Relaxed structures from a DFT study of the reaction NH3(g) → NH2* + H* (dissociative adsorption) at two top atoms that surface each other across a trough (bare Si and bare Si) on otherwise H-covered Si(110)

They can include metastable forms and reference structures, such as a clean host or a free molecule. Learned potentials proposed many of the starting structures, and made any amorphous part.

A slab (H25NSi60), relaxed in r2SCAN+rVV10 with the first 24 atoms held:
86
Lattice="11.5311 0 0 0 10.8716 0 0 0 25" pbc="T T F"
H 0 0.499 6
H 3.844 0.499 6
H 7.687 0.499 6
H 1.922 3.578 6
H 5.766 3.578 6
H 9.609 3.578 6
H 0 5.934 6
H 3.844 5.934 6
H 7.687 5.934 6
H 1.922 9.014 6
H 5.766 9.014 6
H 9.609 9.014 6
Si 0 1.359 7.217
Si 3.844 1.359 7.217
Si 7.687 1.359 7.217
Si 1.922 2.718 7.217
Si 5.766 2.718 7.217
Si 9.609 2.718 7.217
Si 0 6.795 7.217
Si 3.844 6.795 7.217
Si 7.687 6.795 7.217
Si 1.922 8.154 7.217
Si 5.766 8.154 7.217
Si 9.609 8.154 7.217
Si 3.843 0 9.131
Si 7.69 0.001 9.133
Si 1.919 4.078 9.13
Si 5.768 4.072 9.131
Si 9.609 4.075 9.133
Si 3.847 5.429 9.118
Si 7.686 5.434 9.13
Si 11.528 5.437 9.132
Si 1.922 9.515 9.13
Si 5.767 9.517 9.127
Si 9.607 9.512 9.131
Si 11.529 10.87 9.13
Si 1.924 2.708 11.042
Si 3.846 6.804 11.021
Si 11.524 6.804 11.048
Si 5.771 8.159 11.047
Si 0 1.354 11.051
Si 3.853 1.356 11.05
Si 7.684 1.355 11.055
Si 5.771 2.722 11.054
Si 9.607 2.713 11.052
Si 7.685 6.79 11.052
Si 1.92 8.155 11.05
Si 9.598 8.162 11.058
Si 3.871 5.381 12.888
Si 3.848 0.031 12.996
Si 7.678 0.05 13.016
Si 5.774 3.999 13.027
Si 1.913 4.072 12.959
Si 9.602 4.071 12.974
Si 7.664 5.41 12.957
Si 11.524 5.429 12.954
Si 1.939 9.524 12.967
Si 5.767 9.542 12.953
Si 9.589 9.532 12.977
Si 11.528 10.865 12.975
Si 3.875 6.825 14.72
Si 1.932 2.674 14.849
Si 3.935 1.442 14.881
Si 11.512 1.371 14.876
Si 7.583 1.465 14.912
Si 9.58 2.706 14.887
Si 7.705 6.781 14.866
Si 11.528 6.79 14.868
Si 1.926 8.127 14.87
Si 9.612 8.149 14.878
Si 5.799 8.15 14.85
Si 5.743 2.932 15.129
H 4.699 4.873 16.047
H 0.006 0.496 16.09
H 3.846 0.539 16.075
H 7.656 0.549 16.098
H 1.887 3.575 16.061
H 9.639 3.604 16.084
H 0.009 5.923 16.09
H 7.681 5.939 16.102
H 2 8.955 16.114
H 5.709 8.967 16.101
H 9.61 8.998 16.109
N 3.959 5.622 16.203
H 3.081 5.103 16.311
H 4.163 6.083 17.089

A slab (H25NSi60), relaxed in r2SCAN+rVV10 with the first 24 atoms held:
86
Lattice="11.5311 0 0 0 10.8716 0 0 0 25" pbc="T T F"
H 0 0.499 6
H 3.844 0.499 6
H 7.687 0.499 6
H 1.922 3.578 6
H 5.766 3.578 6
H 9.609 3.578 6
H 0 5.934 6
H 3.844 5.934 6
H 7.687 5.934 6
H 1.922 9.014 6
H 5.766 9.014 6
H 9.609 9.014 6
Si 0 1.359 7.217
Si 3.844 1.359 7.217
Si 7.687 1.359 7.217
Si 1.922 2.718 7.217
Si 5.766 2.718 7.217
Si 9.609 2.718 7.217
Si 0 6.795 7.217
Si 3.844 6.795 7.217
Si 7.687 6.795 7.217
Si 1.922 8.154 7.217
Si 5.766 8.154 7.217
Si 9.609 8.154 7.217
Si 0.002 0.001 9.131
Si 1.923 4.078 9.13
Si 5.762 4.084 9.118
Si 9.612 4.076 9.132
Si 0 5.437 9.133
Si 3.841 5.441 9.131
Si 7.69 5.435 9.13
Si 1.919 9.511 9.133
Si 5.765 9.512 9.131
Si 9.611 9.515 9.13
Si 3.842 10.867 9.127
Si 7.687 10.869 9.13
Si 3.837 1.354 11.047
Si 5.763 2.708 11.022
Si 9.616 2.709 11.048
Si 7.684 6.805 11.043
Si 0.01 1.351 11.058
Si 7.689 1.357 11.05
Si 1.923 2.723 11.053
Si 0.001 6.799 11.052
Si 3.837 6.79 11.055
Si 1.925 8.158 11.056
Si 5.756 8.156 11.051
Si 9.609 8.159 11.051
Si 5.737 4.131 12.888
Si 1.944 4.102 12.958
Si 9.615 4.083 12.955
Si 0.006 5.442 12.974
Si 7.695 5.44 12.959
Si 3.834 5.514 13.027
Si 1.93 9.463 13.016
Si 5.76 9.481 12.997
Si 9.611 9.519 12.975
Si 3.841 10.842 12.954
Si 0.018 10.852 12.977
Si 7.669 10.86 12.967
Si 5.733 2.687 14.721
Si 7.676 6.838 14.85
Si 3.808 1.363 14.852
Si 7.681 1.385 14.87
Si 11.526 1.363 14.879
Si 1.902 2.731 14.867
Si 9.611 2.722 14.869
Si 0.028 6.806 14.888
Si 2.025 8.048 14.913
Si 5.673 8.07 14.882
Si 9.627 8.142 14.876
Si 3.865 6.58 15.131
H 4.909 4.64 16.049
H 3.898 0.545 16.103
H 11.528 0.514 16.109
H 7.608 0.556 16.114
H 1.925 3.573 16.103
H 9.598 3.59 16.09
H 7.722 5.938 16.062
H 11.501 5.908 16.084
H 1.953 8.963 16.098
H 5.762 8.973 16.077
H 9.602 9.017 16.09
N 5.65 3.891 16.204
H 6.527 4.41 16.312
H 5.448 3.428 17.089
